Relaxed structures from a DFT study of interstitial H in amorphous In-Ga-Zn oxide (In:Ga:Zn = 2:2:1)

They can include metastable forms and reference structures, such as a clean host or a free molecule. Learned potentials proposed many of the starting structures, and made any amorphous part.

A periodic cell (Ga28HIn28O98Zn14, charge +1), relaxed in r2SCAN:
169
Lattice="12.8371 0 0 0 12.8371 0 0 0 12.8371" pbc="T T T"
O 6.262 1.626 0.067
Ga 7.838 0.688 0.331
O 4.674 11.429 0.25
O 0.279 0.089 0.399
Ga 11.586 11.896 0.545
O 9.272 1.768 0.566
O 2.573 4.98 0.584
O 6.761 9.42 0.553
In 5.654 3.653 0.651
O 6.336 6.156 0.696
Ga 11.208 8.75 0.653
Ga 1.341 9.933 0.774
Ga 2.582 3.154 1.078
In 1.086 6.409 1.086
In 8.382 10.667 1.09
O 9.385 5.063 1.179
O 2.084 8.339 1.231
O 12.36 10.208 1.232
O 9.513 8.897 1.271
O 3.267 0.788 1.476
O 12.553 4.654 1.491
O 11.998 7.373 1.619
In 5.522 7.938 1.558
Ga 7.73 5.625 1.802
O 2.178 11.248 1.776
O 10.282 11.997 1.804
O 7.435 12.476 1.848
Ga 1.441 0.321 1.861
Zn 10.99 5.761 1.977
Ga 4.022 11.172 1.978
O 7.156 3.846 2.091
In 9.308 3.03 2.178
O 1.447 2.352 2.342
O 4.203 3.452 2.345
O 11.265 2.398 2.576
O 4.527 9.489 2.733
Ga 12.806 3.339 2.835
O 4.225 6.723 2.788
O 7.528 7 2.985
In 4.347 1.35 3.158
O 1.27 6.568 3.215
In 2.718 8.19 3.244
O 7.794 9.924 3.169
Zn 12.403 10.713 3.2
O 0.263 12.768 3.234
In 10.858 0.469 3.33
In 9.178 8.256 3.305
Ga 4.147 5.015 3.442
O 4.769 12.038 3.459
Ga 7.424 0.272 3.586
O 8.943 1.345 3.704
O 10.986 9.235 3.681
O 6.274 1.751 3.759
O 10.469 6.403 3.822
H 8.116 10.606 3.806
In 12.378 7.662 3.92
O 0.884 9.424 3.89
O 8.757 4.066 4.02
Ga 6.902 3.514 4.072
In 5.896 10.283 4.295
O 5.764 4.918 4.351
O 12.784 4.034 4.539
O 11.335 11.675 4.645
O 2.908 4.566 4.708
Zn 6.614 6.603 4.723
O 3.312 1.161 4.905
Zn 1.265 5.525 4.928
O 7.395 11.749 4.851
Ga 9.765 5.284 5.128
O 5.874 8.276 5.18
O 2.795 8.465 5.316
Ga 10.55 10.095 5.342
In 0.345 0.074 5.376
O 11.247 1.362 5.422
Zn 9.137 2.369 5.447
O 9.114 8.804 5.484
O 0.345 6.967 5.745
Ga 1.316 9.664 5.7
O 1.841 11.53 5.811
In 2.675 2.887 5.872
Ga 12.147 3.013 5.996
O 7.11 3.08 5.957
O 8.134 6.025 6.026
In 3.874 12.342 6.012
O 10.356 3.84 6.13
O 0.883 1.932 6.169
Ga 4.381 8.594 6.153
O 4.696 10.452 6.174
O 12.068 9.474 6.277
O 9.787 11.266 6.745
Ga 10.538 0.218 6.777
O 8.704 0.933 6.765
Ga 9.045 7.551 6.796
O 5.839 0.058 6.871
Ga 6.108 1.831 6.939
O 10.61 6.517 6.868
In 7.702 11.799 7.063
O 4.335 2.381 7.24
O 12.358 12.298 7.371
In 7.381 4.549 7.508
In 12.39 7.678 7.503
O 2.467 4.194 7.61
O 1.46 9.628 7.578
O 12.488 3.853 7.684
O 4.119 8.186 7.931
Zn 11.312 10.509 7.873
O 5.485 5.271 7.994
O 6.738 10.109 7.988
Zn 1.4 11.575 7.986
Ga 4.196 3.995 8.227
In 10.769 4.838 8.218
O 3.382 12.183 8.182
O 10.811 1.338 8.288
O 6.792 2.567 8.514
O 8.641 7.817 8.52
In 4.759 10.482 8.623
Ga 1.12 3.499 8.708
O 8.977 4.04 8.697
Ga 2.406 8.541 8.679
In 8.826 1.735 8.811
O 1.205 7.198 8.847
O 11.579 8.937 9.023
Zn 4.882 6.793 9.101
O 8.231 12.368 9.225
Ga 11.899 0.186 9.276
In 3.519 1.149 9.326
O 1.489 1.803 9.329
Ga 7.438 9.056 9.341
O 10.824 11.502 9.502
O 11.509 6.216 9.656
O 0.605 11.89 9.826
O 4.124 3.203 9.886
O 3.192 9.711 9.865
O 6.268 7.787 10.022
O 1.124 4.566 10.227
In 10.054 7.837 10.225
Ga 0.429 6.297 10.281
O 5.335 0.746 10.448
O 8.769 9.627 10.476
O 5.829 10.575 10.499
Zn 6.759 12.272 10.454
In 6.374 2.585 10.603
Ga 9.328 11.399 10.63
O 3.992 6.149 10.716
In 12.206 10.165 10.724
O 8.386 1.904 10.815
Zn 2.332 11.17 10.79
O 11.709 1.095 10.91
O 2.799 0.157 11.195
In 2.955 4.4 11.339
O 8.739 6.545 11.315
In 0.888 1.052 11.37
In 6.639 6.406 11.473
O 6.463 4.327 11.649
Zn 10.156 2.053 11.653
O 10.936 3.832 11.7
O 11.441 8.407 11.721
O 1.228 6.881 11.813
Zn 3.037 7.572 11.792
O 1.175 10.061 11.815
Zn 9.674 5.112 11.932
O 10.729 11.116 11.996
O 8.087 12.004 12.068
Ga 5.465 9.96 12.186
O 1.336 2.806 12.403
In 4.407 0.63 12.476
O 4.524 8.413 12.544
O 3.934 2.843 12.565
Zn 12.558 3.731 12.552

A periodic cell (Ga28HIn28O98Zn14, charge +1), relaxed in HSE06:
169
Lattice="12.8371 0 0 0 12.8371 0 0 0 12.8371" pbc="T T T"
O 6.258 1.602 0.082
Ga 7.836 0.669 0.344
O 4.671 11.452 0.255
O 0.281 0.095 0.398
O 6.716 9.419 0.537
Ga 11.587 11.903 0.545
O 9.244 1.778 0.565
O 2.542 4.975 0.563
In 5.664 3.603 0.658
O 6.41 6.25 0.678
Ga 11.195 8.76 0.662
Ga 1.33 9.936 0.775
Ga 2.586 3.158 1.073
In 1.074 6.418 1.085
In 8.33 10.642 1.091
O 9.394 5.054 1.194
O 12.353 10.213 1.231
O 2.051 8.343 1.253
O 9.506 8.927 1.291
O 3.266 0.795 1.486
O 12.557 4.658 1.503
In 5.441 7.946 1.494
O 11.981 7.378 1.619
Ga 7.742 5.639 1.808
O 2.172 11.255 1.763
O 10.309 12.025 1.813
Ga 1.435 0.327 1.859
O 7.455 12.456 1.856
Zn 10.996 5.761 2.004
Ga 4.01 11.171 1.971
O 7.144 3.872 2.077
In 9.302 3.019 2.177
O 1.436 2.357 2.32
O 4.202 3.452 2.342
O 11.253 2.409 2.595
O 4.512 9.485 2.719
Ga 12.804 3.337 2.837
O 4.214 6.712 2.76
O 7.608 6.957 3.041
In 4.354 1.333 3.159
O 1.259 6.577 3.209
In 2.712 8.18 3.241
O 7.774 9.914 3.179
Zn 12.396 10.717 3.199
O 0.273 12.78 3.247
In 10.867 0.475 3.337
In 9.184 8.27 3.321
Ga 4.15 5.01 3.442
O 4.772 12.029 3.438
Ga 7.432 0.263 3.59
O 8.948 1.332 3.707
O 6.285 1.751 3.713
O 10.99 9.229 3.693
O 10.487 6.397 3.842
H 8.083 10.603 3.809
In 12.384 7.672 3.926
O 0.882 9.433 3.897
O 8.741 4.039 4.008
Ga 6.889 3.51 4.066
O 5.766 4.922 4.347
In 5.874 10.281 4.282
O 12.797 4.026 4.537
O 11.339 11.679 4.645
O 2.915 4.561 4.712
Zn 6.625 6.611 4.723
O 7.373 11.741 4.849
O 3.38 1.173 4.93
Zn 1.262 5.524 4.915
Ga 9.742 5.262 5.094
O 5.867 8.283 5.173
O 2.817 8.486 5.295
Ga 10.556 10.1 5.348
In 0.334 0.068 5.384
O 11.244 1.36 5.438
Zn 9.144 2.359 5.449
O 9.133 8.798 5.494
O 0.358 6.985 5.735
Ga 1.346 9.68 5.685
O 1.847 11.55 5.821
In 2.686 2.884 5.874
Ga 12.153 3.011 5.989
O 7.092 3.073 5.954
O 8.161 6.013 6.035
In 3.882 12.35 6.043
O 0.895 1.93 6.129
O 10.367 3.851 6.104
Ga 4.389 8.604 6.157
O 4.695 10.462 6.167
O 12.061 9.487 6.288
O 9.777 11.274 6.739
Ga 10.534 0.216 6.79
O 8.7 0.933 6.776
Ga 9.076 7.539 6.797
O 5.851 0.062 6.881
O 10.646 6.542 6.914
Ga 6.103 1.833 6.956
In 7.698 11.799 7.067
O 4.336 2.383 7.256
O 12.352 12.303 7.371
In 7.382 4.536 7.495
In 12.408 7.704 7.486
O 2.468 4.176 7.607
O 1.472 9.617 7.552
O 12.475 3.819 7.69
O 4.127 8.173 7.925
Zn 11.306 10.508 7.877
O 5.5 5.253 8.013
O 6.727 10.115 8.009
Zn 1.4 11.566 7.981
Ga 4.193 3.995 8.236
In 10.781 4.849 8.209
O 3.398 12.191 8.194
O 10.793 1.312 8.308
O 6.797 2.572 8.521
O 8.649 7.819 8.513
O 8.992 4.035 8.647
In 4.754 10.487 8.631
Ga 1.119 3.491 8.707
Ga 2.412 8.526 8.654
In 8.823 1.736 8.81
O 1.188 7.208 8.842
O 11.599 8.934 9.031
Zn 4.896 6.784 9.122
O 8.227 12.365 9.236
Ga 11.889 0.167 9.285
In 3.521 1.153 9.343
O 1.504 1.802 9.331
Ga 7.443 9.037 9.332
O 10.817 11.486 9.503
O 11.503 6.189 9.685
O 3.175 9.715 9.83
O 0.598 11.873 9.812
O 4.119 3.205 9.892
O 6.299 7.752 10.053
O 1.125 4.559 10.218
In 10.083 7.842 10.202
Ga 0.43 6.286 10.271
O 5.335 0.771 10.463
O 8.765 9.616 10.467
O 5.793 10.596 10.501
Zn 6.752 12.279 10.459
In 6.38 2.599 10.601
O 3.862 6.16 10.641
Ga 9.321 11.386 10.631
In 12.198 10.168 10.735
O 8.384 1.928 10.801
Zn 2.314 11.164 10.779
O 11.722 1.079 10.909
O 2.796 0.154 11.193
In 2.946 4.394 11.332
O 8.829 6.525 11.304
In 0.89 1.05 11.366
In 6.778 6.39 11.478
Zn 10.158 2.044 11.654
O 10.971 3.796 11.725
O 6.421 4.339 11.66
Zn 2.997 7.568 11.747
O 11.408 8.44 11.729
O 1.176 6.883 11.821
O 1.162 10.068 11.819
Zn 9.754 5.108 11.971
O 10.737 11.146 11.985
O 8.083 11.993 12.076
Ga 5.426 9.98 12.177
O 1.358 2.789 12.388
In 4.392 0.637 12.479
O 4.434 8.471 12.536
O 3.942 2.847 12.57
Zn 12.593 3.727 12.577

A periodic cell (Ga28In28O98Zn14), relaxed in r2SCAN:
168
Lattice="12.8371 0 0 0 12.8371 0 0 0 12.8371" pbc="T T T"
O 6.289 1.626 0.128
O 6.793 9.273 0.101
O 4.752 11.445 0.324
O 0.295 0.123 0.407
Ga 7.853 0.654 0.354
O 9.3 1.72 0.573
O 2.574 5.014 0.595
Ga 11.58 11.946 0.564
In 5.667 3.637 0.689
Ga 11.174 8.787 0.693
O 6.469 6.359 0.828
Ga 1.324 9.951 0.783
In 8.14 10.549 1.03
Ga 2.597 3.197 1.09
In 1.036 6.417 1.105
O 9.419 5.011 1.178
O 2.006 8.34 1.243
O 12.347 10.232 1.232
O 9.475 8.97 1.298
O 3.308 0.754 1.515
O 12.56 4.662 1.501
O 11.947 7.393 1.641
In 5.623 8.156 1.62
O 2.155 11.275 1.772
Ga 1.452 0.342 1.874
Ga 7.796 5.611 1.86
O 10.369 12.035 1.881
O 7.447 12.401 1.85
Zn 10.978 5.759 2.027
Ga 3.99 11.228 2.028
O 7.173 3.845 2.103
In 9.32 2.991 2.176
O 1.473 2.373 2.339
O 4.215 3.48 2.365
O 11.285 2.437 2.615
O 4.294 6.772 2.812
O 7.219 9.442 2.788
O 4.414 9.537 2.76
Ga 12.836 3.365 2.856
In 4.379 1.372 3.178
O 1.256 6.576 3.223
In 2.717 8.184 3.222
Zn 12.339 10.724 3.199
O 7.86 6.708 3.275
In 9.016 8.413 3.334
O 0.301 12.815 3.272
In 10.915 0.501 3.369
Ga 4.172 5.063 3.455
Ga 7.483 0.187 3.601
O 4.735 12.046 3.561
O 8.967 1.299 3.706
O 6.33 1.705 3.734
O 10.901 9.248 3.702
O 10.6 6.329 3.88
In 12.337 7.674 3.941
O 0.831 9.432 3.889
Ga 6.907 3.477 4.085
O 8.777 3.962 4.053
In 5.98 10.223 4.291
O 5.773 4.881 4.377
O 0.03 4.018 4.575
O 2.935 4.613 4.733
O 11.374 11.692 4.688
Zn 6.62 6.564 4.773
O 7.446 11.654 4.832
O 3.339 1.216 4.923
Zn 1.282 5.568 4.946
Ga 9.737 5.258 5.082
O 5.883 8.226 5.237
O 2.801 8.487 5.293
In 0.374 0.083 5.405
Zn 9.164 2.365 5.448
Ga 10.514 10.13 5.357
O 11.258 1.39 5.45
O 9.045 8.853 5.519
Ga 1.318 9.657 5.681
O 0.388 7.028 5.757
O 1.863 11.519 5.798
In 2.674 2.925 5.888
In 3.904 12.318 5.917
Ga 12.166 3.033 6.025
O 7.091 3.077 5.979
O 10.381 3.876 6.147
O 8.182 5.993 6.076
O 0.901 1.939 6.22
Ga 4.373 8.571 6.159
O 4.713 10.43 6.215
O 12.024 9.491 6.289
O 5.851 0.067 6.844
Ga 10.55 0.235 6.796
O 8.714 0.948 6.769
Ga 9.063 7.553 6.799
O 9.794 11.293 6.768
O 10.655 6.594 6.941
Ga 6.094 1.841 6.969
In 7.709 11.803 7.035
O 4.329 2.405 7.291
O 12.383 12.319 7.389
In 7.391 4.549 7.529
In 12.415 7.728 7.511
O 2.47 4.229 7.628
O 1.444 9.609 7.563
O 12.495 3.871 7.712
O 4.111 8.146 7.933
Zn 11.333 10.527 7.886
O 5.508 5.301 8.037
O 6.758 10.134 8.007
Zn 1.434 11.573 7.984
O 3.383 12.232 8.138
Ga 4.199 4.043 8.248
In 10.772 4.877 8.217
O 10.814 1.353 8.303
O 6.794 2.586 8.538
O 8.631 7.789 8.53
In 4.742 10.522 8.551
Ga 1.13 3.516 8.729
O 8.995 4.046 8.712
Ga 2.409 8.524 8.675
In 8.826 1.753 8.827
O 1.186 7.2 8.867
O 11.608 8.965 9.058
Zn 4.899 6.81 9.177
O 8.234 12.41 9.233
Ga 11.918 0.205 9.283
In 3.555 1.178 9.321
Ga 7.463 9.05 9.315
O 1.528 1.83 9.352
O 10.83 11.53 9.496
O 11.482 6.205 9.725
O 3.176 9.742 9.811
O 0.623 11.91 9.831
O 4.143 3.268 9.916
O 6.261 7.855 10.092
In 10.087 7.871 10.224
O 1.111 4.568 10.253
Ga 0.413 6.295 10.298
O 8.784 9.659 10.438
Zn 6.745 12.334 10.441
O 5.359 0.854 10.476
O 5.655 10.747 10.458
In 6.385 2.706 10.633
Ga 9.328 11.431 10.627
O 3.843 6.228 10.689
O 8.382 1.977 10.833
In 12.21 10.21 10.754
Zn 2.344 11.182 10.774
O 11.741 1.129 10.906
O 2.834 0.16 11.201
In 0.92 1.063 11.377
In 2.956 4.431 11.355
O 8.818 6.586 11.357
In 6.758 6.596 11.627
Zn 10.168 2.054 11.656
O 10.96 3.82 11.715
O 6.423 4.461 11.726
O 1.146 6.888 11.85
O 11.408 8.482 11.757
O 1.194 10.079 11.818
Zn 9.735 5.13 11.945
Zn 2.956 7.593 11.859
O 10.739 11.212 11.984
O 8.053 12.008 12.049
Ga 5.327 9.972 12.072
O 1.365 2.821 12.41
In 4.437 0.631 12.493
O 3.949 2.849 12.592
Zn 12.583 3.737 12.56
O 4.385 8.502 12.631

A periodic cell (Ga28HIn28O98Zn14, charge -1), relaxed in r2SCAN:
169
Lattice="12.8371 0 0 0 12.8371 0 0 0 12.8371" pbc="T T T"
O 6.835 9.601 0.112
O 6.221 1.57 0.181
O 0.297 0.133 0.371
Ga 7.826 0.671 0.366
O 4.629 11.48 0.374
Ga 11.604 11.938 0.485
O 9.177 1.849 0.565
O 2.579 5.059 0.603
Ga 11.129 8.704 0.603
In 5.705 3.575 0.695
O 6.729 6.706 0.775
Ga 1.273 9.924 0.792
O 9.328 8.764 0.995
Ga 2.545 3.254 1.088
In 0.986 6.396 1.076
O 9.318 4.966 1.191
O 1.97 8.313 1.237
O 12.264 10.197 1.22
In 8.31 10.708 1.229
O 12.523 4.623 1.437
O 3.277 0.699 1.56
O 11.909 7.346 1.576
In 5.437 8.15 1.645
O 10.28 12.192 1.658
O 2.031 11.266 1.81
Ga 1.406 0.362 1.869
Ga 7.765 5.71 1.892
Zn 10.912 5.721 1.904
O 7.331 12.476 1.872
Ga 3.866 11.261 2.077
In 9.265 3.016 2.226
O 7.058 3.982 2.195
O 1.443 2.374 2.301
O 4.183 3.475 2.381
O 11.227 2.418 2.628
Ga 12.78 3.349 2.813
O 4.23 6.733 2.791
O 6.913 9.227 2.769
O 4.228 9.553 2.803
H 8.982 10.532 3.018
In 4.343 1.39 3.198
O 1.228 6.499 3.205
Zn 12.35 10.566 3.18
O 0.25 0.026 3.258
In 10.881 0.439 3.317
In 2.639 8.137 3.265
In 8.877 8.572 3.256
O 8.083 6.652 3.41
Ga 4.162 5.04 3.486
Ga 7.418 0.191 3.633
O 4.65 12.046 3.61
O 8.949 1.231 3.732
O 6.298 1.735 3.748
O 10.905 9.056 3.656
O 10.798 6.01 3.842
O 0.834 9.33 3.913
In 12.3 7.525 3.957
Ga 6.844 3.508 4.138
O 8.723 3.886 4.114
In 5.861 10.182 4.295
O 5.742 4.936 4.453
O 0.093 3.896 4.565
O 11.36 11.567 4.552
O 2.946 4.58 4.775
Zn 6.679 6.595 4.774
O 7.303 11.644 4.846
Zn 1.268 5.485 4.938
O 3.393 1.245 4.995
Ga 9.747 5.203 5.068
O 5.862 8.197 5.288
Ga 10.512 10.046 5.29
In 0.361 0.029 5.375
O 11.276 1.287 5.425
Zn 9.127 2.319 5.446
O 2.806 8.41 5.358
O 9.02 8.839 5.495
Ga 1.319 9.594 5.709
O 0.41 6.949 5.766
O 1.855 11.475 5.764
In 3.892 12.293 5.928
In 2.66 2.914 5.956
Ga 12.176 2.944 5.998
O 7.024 3.073 6.025
O 10.39 3.781 6.131
O 8.18 5.936 6.1
Ga 4.374 8.522 6.247
O 0.913 1.861 6.254
O 12.027 9.418 6.255
O 4.683 10.402 6.252
Ga 9.084 7.508 6.731
O 9.792 11.266 6.695
Ga 10.546 0.193 6.792
O 8.71 0.918 6.774
O 10.652 6.515 6.828
O 5.826 0.068 6.903
Ga 6.048 1.843 7.026
In 7.691 11.785 7.008
O 4.308 2.439 7.41
O 12.367 12.252 7.35
In 12.43 7.632 7.512
In 7.374 4.541 7.572
O 1.493 9.594 7.583
O 12.513 3.818 7.669
O 2.478 4.266 7.66
Zn 11.332 10.491 7.824
O 6.767 10.143 8.02
Zn 1.44 11.553 7.972
In 10.775 4.801 8.144
O 4.227 8.177 8.053
O 3.365 12.237 8.148
O 5.555 5.354 8.199
O 10.827 1.312 8.293
Ga 4.196 4.134 8.331
O 8.726 7.81 8.473
O 6.808 2.573 8.572
In 4.74 10.512 8.588
Ga 1.128 3.522 8.722
O 9.006 4.013 8.719
Ga 2.481 8.502 8.701
In 8.833 1.71 8.817
O 1.26 7.184 8.825
O 11.649 8.953 9
Ga 7.543 9.034 9.235
O 8.239 12.338 9.229
Ga 11.893 0.154 9.294
In 3.58 1.205 9.319
O 1.556 1.855 9.363
O 11.628 6.232 9.462
Zn 5.141 6.848 9.524
O 10.8 11.477 9.461
O 0.606 11.901 9.804
O 3.159 9.749 9.866
O 4.171 3.353 9.997
In 10.232 7.75 10.131
O 1.068 4.554 10.25
Ga 0.486 6.309 10.25
O 6.436 8.02 10.295
O 5.353 0.911 10.498
O 8.787 9.561 10.532
O 5.533 10.93 10.498
Zn 6.772 12.401 10.459
O 3.688 6.295 10.634
In 6.428 2.723 10.663
In 12.239 10.184 10.699
Ga 9.325 11.383 10.65
O 8.388 1.853 10.812
Zn 2.336 11.219 10.785
O 11.722 1.104 10.911
O 2.803 0.202 11.2
In 0.909 1.143 11.374
In 2.906 4.483 11.373
O 9.031 6.593 11.366
Zn 10.148 2.051 11.662
O 10.713 3.895 11.664
O 11.493 8.447 11.68
O 1.146 6.892 11.832
O 1.181 10.121 11.836
O 6.935 4.25 11.939
Zn 8.983 4.754 11.948
Zn 2.961 7.652 11.88
O 10.767 11.14 11.941
In 7.682 7.916 12.1
Ga 5.271 10.109 12.095
O 8.107 12.04 12.068
O 1.256 2.92 12.405
Zn 12.384 3.785 12.445
In 4.388 0.645 12.509
O 3.913 2.876 12.625
O 4.381 8.611 12.66

A periodic cell (Ga28HIn28O98Zn14, charge -1), relaxed in HSE06:
169
Lattice="12.8371 0 0 0 12.8371 0 0 0 12.8371" pbc="T T T"
O 6.844 9.594 0.089
O 6.202 1.53 0.222
O 0.3 0.137 0.373
Ga 7.816 0.646 0.384
O 4.621 11.482 0.38
Ga 11.611 11.936 0.487
O 9.15 1.838 0.575
O 2.562 5.061 0.592
Ga 11.122 8.702 0.608
In 5.713 3.533 0.701
O 6.731 6.718 0.779
Ga 1.268 9.926 0.786
O 9.333 8.776 1.024
Ga 2.547 3.263 1.084
In 0.977 6.403 1.077
O 9.313 4.965 1.212
O 1.964 8.317 1.235
O 12.263 10.191 1.215
In 8.28 10.67 1.249
O 12.523 4.63 1.449
O 3.275 0.697 1.574
O 11.907 7.344 1.569
In 5.434 8.143 1.652
O 10.31 12.19 1.678
O 2.027 11.266 1.804
Ga 1.402 0.364 1.872
Ga 7.755 5.71 1.894
Zn 10.913 5.726 1.924
O 7.354 12.447 1.888
Ga 3.857 11.255 2.078
In 9.263 3.009 2.22
O 7.048 3.988 2.191
O 1.437 2.384 2.281
O 4.185 3.47 2.382
O 11.218 2.426 2.633
Ga 12.779 3.345 2.811
O 4.224 6.727 2.787
O 6.907 9.237 2.756
O 4.226 9.547 2.795
H 8.988 10.526 3.039
In 4.356 1.376 3.195
O 1.219 6.519 3.201
Zn 12.313 10.536 3.176
O 0.258 0.064 3.275
In 10.894 0.445 3.317
In 2.638 8.136 3.253
In 8.876 8.573 3.266
O 8.073 6.665 3.401
Ga 4.168 5.034 3.486
Ga 7.433 0.186 3.64
O 4.644 12.034 3.605
O 8.961 1.222 3.735
O 6.309 1.729 3.724
O 10.906 9.043 3.669
O 10.789 6.029 3.858
O 0.833 9.335 3.917
In 12.303 7.527 3.977
Ga 6.841 3.502 4.133
O 8.717 3.874 4.102
In 5.858 10.189 4.283
O 5.749 4.938 4.444
O 11.362 11.57 4.545
O 0.088 3.902 4.554
O 2.95 4.57 4.772
Zn 6.685 6.6 4.781
Zn 1.27 5.485 4.925
O 7.284 11.647 4.854
O 3.46 1.26 5.011
Ga 9.734 5.188 5.048
O 5.862 8.213 5.276
O 2.828 8.433 5.332
Ga 10.504 10.053 5.292
In 0.351 0.026 5.376
O 11.273 1.291 5.437
Zn 9.151 2.312 5.442
O 9.027 8.829 5.494
Ga 1.36 9.618 5.684
O 0.417 6.954 5.767
O 1.867 11.499 5.763
In 3.906 12.305 5.945
In 2.678 2.907 5.952
Ga 12.186 2.947 5.989
O 7.01 3.075 6.022
O 10.405 3.795 6.112
O 8.205 5.934 6.101
O 0.928 1.865 6.212
Ga 4.382 8.538 6.242
O 11.997 9.421 6.263
O 4.68 10.413 6.259
Ga 9.111 7.506 6.735
O 9.78 11.277 6.688
Ga 10.548 0.191 6.802
O 8.712 0.925 6.781
O 5.839 0.074 6.908
O 10.68 6.538 6.869
Ga 6.05 1.846 7.034
In 7.69 11.794 7.015
O 12.362 12.254 7.337
O 4.313 2.429 7.423
In 12.442 7.667 7.499
O 1.483 9.591 7.549
O 2.489 4.246 7.649
In 7.383 4.532 7.56
O 12.508 3.791 7.676
Zn 11.324 10.491 7.827
O 4.212 8.161 8.033
O 6.759 10.161 8.032
Zn 1.441 11.555 7.961
In 10.793 4.815 8.134
O 5.566 5.331 8.193
O 3.375 12.254 8.151
O 10.817 1.288 8.31
Ga 4.202 4.119 8.331
O 8.736 7.825 8.467
O 6.815 2.58 8.572
In 4.741 10.532 8.593
Ga 1.137 3.521 8.717
O 9.025 4.01 8.671
Ga 2.477 8.512 8.671
In 8.834 1.711 8.811
O 1.245 7.21 8.829
O 11.653 8.947 9.012
Ga 7.547 9.036 9.225
O 8.233 12.339 9.233
Ga 11.883 0.14 9.311
In 3.578 1.21 9.333
O 1.568 1.861 9.37
O 11.618 6.209 9.504
Zn 5.133 6.838 9.504
O 10.792 11.468 9.46
O 3.145 9.777 9.816
O 0.595 11.887 9.783
O 4.168 3.351 9.997
In 10.233 7.744 10.131
O 1.102 4.569 10.228
Ga 0.489 6.311 10.247
O 6.438 8.01 10.269
O 5.348 0.923 10.513
O 8.781 9.561 10.523
O 5.515 10.933 10.508
Zn 6.767 12.4 10.47
In 6.434 2.719 10.652
O 3.705 6.278 10.65
In 12.224 10.18 10.702
Ga 9.316 11.377 10.651
O 8.388 1.863 10.793
Zn 2.312 11.223 10.772
O 11.735 1.105 10.913
O 2.794 0.208 11.204
In 0.911 1.156 11.377
In 2.91 4.475 11.371
O 9.015 6.604 11.363
Zn 10.136 2.041 11.668
O 10.705 3.877 11.702
O 11.464 8.464 11.683
O 1.14 6.887 11.835
O 1.163 10.133 11.835
O 6.919 4.217 11.95
Zn 2.979 7.613 11.904
O 10.778 11.17 11.928
Zn 8.993 4.768 11.963
In 7.64 7.898 12.072
Ga 5.269 10.116 12.107
O 8.102 12.04 12.068
O 1.255 2.927 12.393
In 4.371 0.642 12.515
Zn 12.381 3.788 12.472
O 3.914 2.875 12.632
O 4.392 8.609 12.668
